Relaxed surfaces of Sr2BeSi2O7 (P42/mnm)

Miller indices refer to the conventional cell with roughly a = 7.5 Å, c = 10.8 Å. A slab's termination, or an adsorbate's site, needn't be the most stable one. Unless it was free, the lattice is the bulk crystal's, which may come from another functional.

A (101) slab (8 Be, 56 O, 16 Si and 16 Sr atoms), relaxed in r2SCAN:
96
Lattice="7.5371 0 0 0 13.0415 0 0 0 27.775" pbc="T T F"
O 6.16 6.356 7.579
O 5.146 12.877 7.579
O 4.512 2.501 8.201
O 6.794 9.022 8.201
Sr 6.252 4.188 8.433
Sr 5.053 10.709 8.433
Si 5.059 1.035 8.587
Si 6.247 7.556 8.587
O 0.991 4.756 9.323
O 2.777 11.276 9.323
O 6.479 1.259 9.448
O 4.826 7.78 9.448
Sr 2.492 2.915 9.552
Sr 1.277 9.436 9.552
Be 7.473 0.115 9.736
Be 3.833 6.635 9.736
O 3.953 0.638 9.849
O 4.367 5.149 9.819
O 7.353 7.158 9.849
O 6.939 11.67 9.819
O 1.402 0.443 10.178
O 2.366 6.964 10.178
Si 0.985 6.046 10.263
Si 2.784 12.567 10.263
O 6.259 3.942 11.343
Si 4.851 4.737 11.328
O 5.047 10.462 11.343
Si 6.454 11.258 11.328
O 3.727 3.556 11.724
O 0.042 10.077 11.724
O 0.669 5.76 11.84
O 3.099 12.28 11.84
Sr 5.257 1.505 11.87
Sr 6.048 8.026 11.87
O 1.245 3.147 12.322
O 4.745 6.02 12.267
O 2.524 9.668 12.322
O 6.561 12.541 12.267
Be 0.031 4.315 12.356
Be 3.738 10.836 12.356
Sr 1.255 0.612 12.971
Si 2.677 3.439 13.042
Sr 2.514 7.133 12.971
Si 1.092 9.959 13.042
O 3.209 2.102 13.821
O 0.56 8.623 13.821
O 6.533 1.722 13.871
O 2.764 4.772 13.904
O 4.773 8.243 13.871
O 1.004 11.293 13.904
O 6.977 4.392 13.954
O 4.328 10.913 13.954
Si 6.445 3.056 14.733
Si 4.861 9.576 14.733
Sr 5.023 5.882 14.804
Sr 6.282 12.403 14.804
Be 3.799 2.179 15.419
Be 7.506 8.7 15.419
O 0.976 0.474 15.508
O 5.013 3.347 15.453
O 2.792 6.995 15.508
O 6.292 9.868 15.453
O 4.438 0.735 15.935
Sr 1.489 4.989 15.905
O 6.868 7.255 15.935
Sr 2.28 11.51 15.905
O 7.495 2.938 16.051
O 3.81 9.459 16.051
Si 1.083 1.757 16.447
O 2.49 2.553 16.432
Si 2.686 8.278 16.447
O 1.279 9.073 16.432
Si 4.753 0.448 17.512
Si 6.552 6.968 17.512
O 5.171 6.051 17.597
O 6.135 12.572 17.597
O 0.184 5.856 17.926
O 3.584 12.377 17.926
O 0.598 1.345 17.956
Be 3.704 6.379 18.04
O 3.171 7.866 17.956
Be 0.064 12.9 18.04
Sr 6.261 3.579 18.223
Sr 5.045 10.1 18.223
O 2.711 5.235 18.327
O 1.058 11.756 18.327
O 4.76 1.739 18.452
O 6.546 8.259 18.452
Si 1.29 5.459 19.189
Si 2.478 11.98 19.189
Sr 2.484 2.306 19.342
Sr 1.285 8.827 19.342
O 0.743 3.993 19.574
O 3.025 10.513 19.574
O 2.391 0.138 20.196
O 1.377 6.659 20.196
